Relaxed surfaces of GeTiZr2O8 (I-4)

Miller indices refer to the conventional cell with roughly a = 4.9 Å, c = 10.7 Å. A slab's termination, or an adsorbate's site, needn't be the most stable one. Unless it was free, the lattice is the bulk crystal's, which may come from another functional.

A (100) slab (5 Ge, 40 O, 5 Ti and 10 Zr atoms), relaxed in r2SCAN:
60
Lattice="4.9202 0 0 0 10.524 0 0 0 27.323" pbc="T T F"
O 1.181 3.922 7.637
O 3.58 6.304 7.698
O 0.738 1.051 7.939
O 3.792 9.076 7.868
Zr 0.069 5.214 8.63
Ti 2.88 7.617 8.73
Ge 4.614 10.398 8.699
Zr 1.93 2.492 8.811
O 1.116 7.028 9.177
O 3.251 0.802 9.41
O 3.895 3.555 9.537
O 0.696 9.714 10.039
O 1.371 4.334 10.168
O 3.657 6.255 10.217
O 3.192 8.674 10.315
O 1.062 1.8 10.494
Ge 2.431 5.35 11.148
Zr 2.341 0.026 11.189
Ti 4.742 2.978 11.191
Zr 4.91 7.996 11.183
O 3.489 1.861 11.943
O 1.2 6.261 12.014
O 3.453 4.439 12.265
O 1.506 8.865 12.344
O 3.987 9.686 12.408
O 0.888 3.611 12.669
O 3.803 7.047 12.799
O 1.285 0.909 12.866
Ge 0 0.001 13.662
Zr 2.46 2.623 13.662
Zr 0 5.353 13.662
Ti 2.46 7.992 13.662
O 3.635 0.909 14.457
O 1.117 7.047 14.524
O 4.033 3.611 14.654
O 0.933 9.686 14.915
O 3.414 8.865 14.979
O 1.467 4.439 15.058
O 3.72 6.261 15.309
O 1.431 1.861 15.38
Zr 2.58 0.026 16.134
Ti 0.178 2.978 16.132
Zr 0.011 7.996 16.14
Ge 2.49 5.35 16.175
O 3.858 1.8 16.829
O 1.728 8.674 17.009
O 1.263 6.255 17.106
O 3.55 4.334 17.155
O 4.224 9.714 17.284
O 1.026 3.555 17.786
O 1.669 0.802 17.913
O 3.805 7.028 18.146
Zr 2.99 2.492 18.512
Ti 2.04 7.617 18.593
Ge 0.306 10.398 18.624
Zr 4.851 5.214 18.693
O 4.182 1.051 19.384
O 1.129 9.076 19.455
O 1.34 6.304 19.625
O 3.74 3.922 19.686

A (112) slab (4 Ge, 32 O, 4 Ti and 8 Zr atoms), relaxed in r2SCAN with the first 21 atoms held:
48
Lattice="6.3082 0 0 0 6.9583 0 0 0 25.9507" pbc="T T F"
O 0.694 3.327 10.711
O 0.304 0.152 11.301
Zr 4.389 0 11.493
Ti 1.235 1.74 11.493
Ge 4.389 3.479 11.493
Zr 1.235 5.219 11.493
O 5.265 4.989 11.778
O 4.994 1.969 12.187
O 2.816 3.725 12.263
O 2.563 6.713 12.646
O 1.096 2.093 13.304
O 0.928 4.865 13.558
O 5.083 6.806 13.613
O 4.693 3.631 14.203
Ge 2.47 0 14.395
Zr 5.625 1.74 14.395
Zr 2.47 3.479 14.395
Ti 5.625 5.219 14.395
O 3.346 1.51 14.68
O 3.075 5.448 15.089
O 0.898 0.245 15.166
O 4.814 2.46 7.509
O 2.836 6.751 7.801
O 5.138 5.335 7.897
O 2.171 3.603 8.127
O 0.782 1.317 8.462
Zr 3.229 1.754 8.519
Zr 6.249 3.401 8.579
Ti 3.219 5.214 8.562
Ge 6.158 6.75 8.652
O 0.775 5.422 9.333
O 4.788 0.493 9.498
O 4.425 3.349 9.737
O 3.071 5.593 10.377
O 2.792 1.426 10.596
O 0.616 3.217 15.597
O 5.523 5.507 16.178
O 5.254 1.268 16.407
O 3.103 3.327 16.49
Ti 3.8 1.866 17.243
O 2.859 0.187 17.339
Zr 3.843 5.311 17.312
Ge 0.476 3.408 17.397
Zr 0.512 6.899 17.354
O 1.394 4.928 17.762
O 1.097 1.889 18.019
O 5.054 3.424 17.983
O 5.202 6.387 18.425

A (116) slab (7 Ge, 56 O, 7 Ti and 14 Zr atoms), relaxed in r2SCAN with the first 40 atoms held:
84
Lattice="6.9583 0 0 0 11.6888 0 0 0 27.8137" pbc="T T F"
Ti 1.74 2 11.58
Zr 5.219 2 11.58
Zr 0 7.844 11.58
Ge 3.479 7.844 11.58
O 2.093 3.815 11.654
O 0.245 5.687 11.674
O 3.631 10.5 12.199
O 1.969 8.463 12.262
O 4.989 8.025 12.483
O 6.806 9.869 12.517
O 6.713 2.99 13.034
O 1.386 0.98 13.083
Ge 0 4.738 13.146
Zr 3.479 4.738 13.146
Zr 1.74 10.582 13.146
Ti 5.219 10.582 13.146
O 5.572 0.708 13.22
O 3.725 2.58 13.24
O 5.448 5.356 13.828
O 0.152 7.393 13.765
O 1.51 4.918 14.049
O 3.327 6.762 14.083
O 4.865 9.562 14.649
O 3.234 11.572 14.6
Zr 0 1.631 14.712
Ge 3.479 1.631 14.712
Ti 1.74 7.475 14.712
Zr 5.219 7.475 14.712
O 2.093 9.29 14.786
O 0.245 11.162 14.807
O 3.631 4.287 15.331
O 1.969 2.249 15.394
O 4.989 1.811 15.615
O 6.806 3.656 15.649
O 1.386 6.455 16.216
O 6.713 8.465 16.166
Zr 1.74 4.369 16.279
Ti 5.219 4.369 16.279
Ge 0 10.213 16.279
Zr 3.479 10.213 16.279
O 6.619 8.218 7.553
O 2.831 8.122 7.723
Ti 1.192 8.528 8.436
O 4.426 10.434 8.407
Zr 4.74 8.487 8.452
O 1.347 10.505 8.703
O 3.439 4.883 9.109
O 6.751 4.69 9.23
Ti 5.092 5.154 9.892
O 1.239 7.209 9.857
Zr 1.627 5.182 10.043
O 5.273 6.983 9.964
O 6.556 9.188 10
Ge 0.133 10.873 10.018
Zr 3.479 11.016 10.04
O 3.552 8.916 10.186
O 5.571 11.682 10.487
O 3.389 1.401 10.699
O 0.214 2.009 10.67
O 1.523 11.246 11.043
O 4.865 4.015 11.399
O 3.167 6.112 11.506
O 5.683 6.152 16.302
O 3.743 8.126 16.542
O 0.142 1.146 16.79
O 5.449 10.776 17.079
O 1.507 10.454 17.165
O 3.334 0.425 17.337
O 2.382 2.991 17.746
O 5.124 3.263 17.726
Zr 5.189 1.213 17.809
Ti 1.666 1.35 17.757
O 3.524 5.303 17.793
Zr 0.1 6.984 17.821
Ge 3.594 7.073 18.009
O 0.462 4.893 18.075
O 1.96 7.482 18.612
O 5.226 7.33 18.707
O 0.411 1.952 19.111
Zr 3.892 3.684 19.4
O 4.204 1.745 19.479
Ge 0.412 3.739 19.525
O 2.006 3.987 20.233
O 5.785 4.123 20.186

A (001) slab (2 Ge, 16 O, 2 Ti and 4 Zr atoms), relaxed in r2SCAN with the first 8 atoms held:
24
Lattice="4.9202 0 0 0 4.9202 0 0 0 24.6632" pbc="T T F"
Ge 0 0 11.014
Zr 2.46 2.46 11.014
O 4.026 1.241 11.901
O 0.894 3.679 11.901
O 1.588 1.372 12.762
O 3.333 3.548 12.762
Ti 2.46 0 13.645
Zr 0 2.46 13.645
O 1.057 1.206 7.491
O 3.863 3.714 7.491
Ti 0 2.46 8.316
Zr 2.46 0 8.433
O 3.564 1.536 9.206
O 1.356 3.384 9.206
O 1.25 0.911 10.162
O 3.67 4.009 10.162
O 3.863 0.877 14.478
O 1.057 4.043 14.478
O 1.275 1.514 15.475
O 3.645 3.407 15.475
Zr 0 0 16.199
Ge 2.46 2.46 16.433
O 3.547 1.245 17.147
O 1.373 3.675 17.147

A (103) slab (4 Ge, 32 O, 4 Ti and 8 Zr atoms), relaxed in r2SCAN with the first 18 atoms held:
48
Lattice="4.9202 0 0 -2.4601 9.0641 0 0 0 26.127" pbc="T T F"
O 1.219 0.839 11.096
O -0.894 6.605 11.268
Zr 2.46 8.113 11.283
Zr 0 2.579 11.997
O 3.333 3.977 12.084
O 3.832 0.774 12.2
O 0.894 4.584 12.709
Ge 0 6.109 12.711
O 1.241 7.353 12.914
O -1.372 8.417 13.213
O 1.588 2.206 13.347
Ti 2.46 0.576 13.425
O -1.241 5.896 13.953
O 4.026 2.599 14.124
Zr 2.46 4.106 14.139
Zr 2.46 7.637 14.853
O 0.873 9.035 14.941
O 1.372 5.832 15.056
O 3.976 1.531 7.549
O 1.042 7.65 7.499
O 0.69 4.863 7.899
Ti 2.099 8.942 8.091
O 1.308 1.499 8.469
Zr -0.065 3.146 8.519
Zr 0.071 6.51 8.941
O -1.53 7.922 9.094
O 3.557 4.852 9.197
Ge 2.368 1.179 9.799
O 1.044 8.848 9.753
O 3.575 2.43 10.115
O 1.028 3.45 10.34
O 1.537 6.285 10.412
Ti 2.459 4.646 10.593
O 0.918 0.551 15.639
Ge -0.048 2.045 15.584
O 1.175 3.33 15.749
O 3.455 4.333 15.995
Ti -0.003 5.43 16.236
O -1.031 7.067 16.365
O 3.76 1.925 16.915
Zr 2.415 0.258 17.168
O 1.546 7.793 17.161
Zr 2.32 3.648 17.611
O 0.629 4.834 17.728
Ge 2.93 7.071 18.007
O 1.706 1.882 18.173
O 2.979 5.442 18.553
O -0.983 8.304 18.668

A (111) slab (7 Ge, 56 O, 7 Ti and 14 Zr atoms), relaxed in r2SCAN with the first 34 atoms held:
84
Lattice="6.9583 0 0 -3.4791 11.0841 0 0 0 27.1942" pbc="T T F"
O 0.245 9.624 11.436
Zr 0 4.996 11.496
Ge 3.479 4.996 11.496
O 1.969 5.915 11.542
O 3.631 1.225 11.71
O 4.989 5.761 12.008
Zr 1.74 1.952 12.322
Ti 5.219 1.952 12.322
O -0.152 1.003 12.381
O -2.093 8.38 12.455
O 3.234 3.68 12.652
O 2.093 8.285 12.744
O 0.245 3.536 13.088
Ge 0 9.992 13.148
Zr 3.479 9.992 13.148
O -1.51 10.911 13.194
O 0.152 6.221 13.361
O 1.51 10.757 13.66
O 3.327 5.999 14.032
Zr -1.74 6.948 13.974
Ti 1.74 6.948 13.974
O 4.865 2.292 14.107
O -0.245 8.676 14.303
O 2.093 2.197 14.396
O 3.725 8.532 14.739
Ge 0 3.904 14.8
Zr 3.479 3.904 14.8
O -1.51 4.823 14.845
O 0.152 0.132 15.013
O 1.51 4.669 15.311
Ti 1.74 0.86 15.626
Zr 5.219 0.86 15.626
O -0.152 10.995 15.684
O 1.386 7.288 15.758
O 4.746 4.192 7.531
O 2.092 4.328 7.838
O -1.565 6.818 7.817
Zr 3.578 5.657 8.211
O 0.294 2.333 8.34
O 1.566 6.842 8.6
Ge -0.133 6.415 8.656
O 3.502 1.893 8.84
Zr 5.412 3.009 8.936
Ti 1.847 2.972 8.977
O 1.12 9.5 9.156
O -1.861 9.827 9.328
O -0.335 4.842 9.43
O 5.687 0.748 9.66
Zr 3.608 0.025 9.842
O 3.769 4.502 9.848
O 3.681 7.348 9.947
Ge -3.212 11.013 9.89
O 1.601 0.931 10.382
O -0.321 7.258 10.35
Zr 1.705 8.168 10.491
Ti -1.941 8.331 10.597
O 1.404 3.42 10.788
O 3.262 9.72 11.021
O 5.617 3.216 11.076
O -0.255 2.605 15.947
O -1.369 7.144 16.064
O 3.709 2.455 16.412
Ge 3.498 8.719 16.549
O 3.624 5.043 16.61
Zr -0.025 8.747 16.735
O 1.988 9.721 16.847
O -2.069 9.644 17.128
Ti 5.098 5.818 17.207
Zr 1.66 5.88 17.24
O 1.379 1.298 17.34
O -0.207 4.95 17.414
O 5.661 1.122 17.631
O 3.47 7.27 17.603
O 0.492 7.345 18.048
Zr -0.014 2.851 18.127
Ge 3.502 2.826 18.167
O 1.99 3.833 18.254
O 4.973 3.697 18.595
O -0.042 9.93 18.592
Ti 1.615 10.805 18.642
Zr 1.576 0.095 18.886
O 3.432 1.298 19.092
O 3.127 10.288 19.383
O 0.612 1.717 19.628

A (323) slab (9 Ge, 72 O, 9 Ti and 18 Zr atoms), relaxed in r2SCAN with the first 40 atoms held:
108
Lattice="9.392 0 0 -4.6074 10.6646 0 0 0 26.3617" pbc="T T F"
Zr -1.659 6.746 11.07
O 1.169 3.078 11.231
O 6.153 0.959 11.315
Zr 4.326 7.87 11.388
O 4.281 5.567 11.537
O 2.931 1.079 11.671
Ge 0.918 8.994 11.706
O 5.101 9.809 11.736
O 0.206 7.398 11.976
Ti -2.489 10.119 12.024
O 8.095 2.801 12.1
O 2.625 9.269 12.079
Zr 8.103 0.578 12.342
O -3.068 7.575 12.503
O 1.916 5.456 12.587
Zr 4.696 1.702 12.659
O 0.044 10.065 12.809
O -1.306 5.576 12.942
Ge 1.289 2.827 12.977
O 5.472 3.642 13.008
O 0.576 1.231 13.247
Ti 7.274 3.951 13.295
O 2.995 3.101 13.351
O 3.858 7.298 13.372
Zr 3.866 5.075 13.613
O 6.695 1.408 13.775
Zr 0.459 6.2 13.931
O -2.32 9.953 13.859
O 0.414 3.897 14.081
Ge -2.948 7.324 14.249
O 3.849 10.073 14.214
O 1.235 8.139 14.28
O 5.731 5.728 14.519
O 4.228 1.131 14.644
O -1.241 7.598 14.623
Ti 3.037 8.448 14.567
Zr -0.371 9.572 14.885
O 2.458 5.905 15.046
O 7.442 3.786 15.131
Zr 0.83 0.032 15.203
O 3.695 7.311 7.441
O 0.373 8.917 7.505
O -2.756 8.657 7.63
O 3.069 3.161 7.693
Zr 3.131 5.1 7.846
O 1.356 6.285 7.847
O -0.88 4.333 8.127
Ti 5.312 7.762 8.319
Zr 2.108 8.628 8.337
O 2.384 10.628 8.265
Ge -0.188 5.824 8.493
O 0.486 2.062 8.677
O 4.92 5.271 8.727
Zr -1.098 9.408 8.799
O 4.224 0.804 8.934
O -1.123 7.188 9.05
O 4.363 9.29 9.01
Ge 0.16 0.339 9.151
O 6.767 2.621 9.172
O 1.889 0.149 9.365
Ti 6.035 1.021 9.424
Zr 2.681 2.243 9.502
O 2.484 4.517 9.638
Zr -0.867 3.196 9.964
O 0.836 9.273 9.967
O 5.78 7.333 10.066
O 2.638 7.281 10.199
Ge 5.182 4.549 10.34
O 0.044 5.373 10.313
O 8.487 0.986 10.374
O 4.422 2.971 10.56
O 6.884 4.83 10.693
Ti 1.834 5.711 10.834
O -1.604 8.957 10.846
O 5.522 8.364 15.369
Ge 6.694 1.093 15.461
O 4.28 3.944 15.529
O 1.503 1.906 15.594
O -0.044 5.608 15.808
Ti 3.298 2.394 15.851
O 8.386 1.339 16.028
O 1.405 10.198 15.982
Zr 0.031 3.451 16.24
O -1.775 10.153 16.314
O 3.143 8.293 16.377
O 5.965 2.233 16.545
Zr 5.966 4.54 16.678
Ge 2.583 5.646 16.817
O 1.955 4.009 16.854
O -2.602 6.492 17.05
O -4.286 10.138 17.158
O 4.277 5.971 17.268
Ti -0.759 6.257 17.292
O -0.255 8.25 17.26
O 3.527 1.827 17.518
Zr 5.073 7.982 17.495
O -1.131 4.531 17.691
O 1.478 6.645 17.787
Ti 8.708 0.8 17.883
Zr 1.849 8.842 17.852
Ge -1.369 9.507 17.921
O 0.117 2.282 18.117
Zr 5.294 1.742 18.379
O 6.988 0.446 18.461
O 5.566 3.674 18.502
O -2.71 8.696 18.643
O 3.526 8.48 18.792
O -0.049 10.301 18.776

A (127) slab (9 Ge, 72 O, 9 Ti and 18 Zr atoms), relaxed in r2SCAN with the first 44 atoms held:
108
Lattice="9.392 0 0 1.2888 10.9262 0 0 0 27.3949" pbc="T T F"
O 9.359 5.839 11.502
O 4.843 7.576 11.524
Ge 3.319 8.471 11.556
O 0.985 3.464 11.664
O 4.077 4.666 11.811
Zr 6.726 1.422 11.866
O 4.699 1.926 12.213
Zr 2.03 5.3 12.176
O 7.66 3.232 12.447
O 8.895 0.91 12.465
Ti 6.726 9.177 12.487
O 5.186 10.202 12.544
O 8.07 10.422 12.744
O 2.266 1.233 12.765
Ge 0.741 2.128 12.797
O 9.088 8.047 12.905
Zr 5.437 6.006 13.107
O 2.788 9.249 13.053
Zr 10.133 9.883 13.418
O 3.41 6.51 13.454
Ti 4.148 2.834 13.728
O 7.606 5.493 13.707
O 6.371 7.815 13.688
O 2.608 3.859 13.786
O 5.493 4.079 13.985
O 0.977 5.816 14.007
Ge 8.844 6.712 14.038
O 6.511 1.704 14.147
O 9.602 2.906 14.294
Zr 4.148 10.589 14.349
O 0.832 0.167 14.695
Zr 7.555 3.54 14.659
O 3.793 1.472 14.93
O 6.317 10.077 14.948
Ti 2.859 7.417 14.969
O 1.32 8.442 15.027
O 4.204 8.663 15.226
O 9.08 10.4 15.248
Ge 6.267 0.369 15.28
O 5.222 6.287 15.388
O 8.313 7.489 15.535
Zr 1.571 4.246 15.59
O 8.936 4.75 15.937
Zr 6.267 8.123 15.9
O 7.433 4.17 7.412
O 6.314 0.795 7.922
O 0.903 4.884 7.961
O 9.338 2.071 8.212
Ge 8.596 5.158 8.253
Zr 7.4 2.412 8.463
O 6.311 8.946 8.582
O 1.014 7.468 8.884
O 3.87 7.574 8.925
Ge 7.342 10.305 8.944
O 7.883 6.555 9.047
Ti 2.469 6.488 9.083
O 4.774 5.279 9.16
O 9.033 9.733 9.222
Zr 1.219 3.149 9.456
Zr 5.8 7.207 9.612
O 8.586 3.974 9.748
O 3.354 2.616 9.846
O 2.188 4.933 10.102
Ti 10.494 10.9 10.08
O 1.291 1.174 10.204
O 7.897 1.194 10.203
O 6.121 3.013 10.208
Ge 4.576 3.918 10.233
O 5.315 0.144 10.424
Zr 9.28 7.841 10.515
O 3.524 9.853 10.485
O 7.285 8.311 10.95
Zr 3.283 0.668 10.966
O 2.149 7.214 11.109
O 6.49 5.712 11.29
O 10.319 9.55 11.279
Ti 7.958 4.687 11.379
O 3.65 3.774 16.139
Ti 0.222 1.05 16.232
O 2.491 6.146 16.203
O 8.054 2.058 16.34
O 6.364 3.887 16.427
Ge 4.962 4.924 16.506
O 3.838 10.914 16.489
O 1.55 2.381 16.649
O 5.599 0.998 16.779
Zr 9.67 8.891 16.838
Zr 3.615 1.828 17.063
O 7.654 9.31 17.298
O 10.511 10.738 17.44
O 5.154 8.491 17.63
Ti 8.703 5.347 17.717
O 2.495 8.604 17.684
Ge 3.847 9.718 17.75
O 7.018 6.463 17.826
O 1.177 4.877 18.037
O 4.422 5.674 17.981
O 9.749 7.221 18.001
Zr 6.736 2.387 18.059
Zr 2.38 6.511 18.299
O 4.8 2.736 18.385
O 7.952 3.964 18.628
Ti 6.79 10.195 18.745
O 4.89 10.86 18.7
Zr 5.595 7.145 19.13
O 6.577 0.61 19.203
O 3.683 7.138 19.752
O 6.579 8.774 19.859
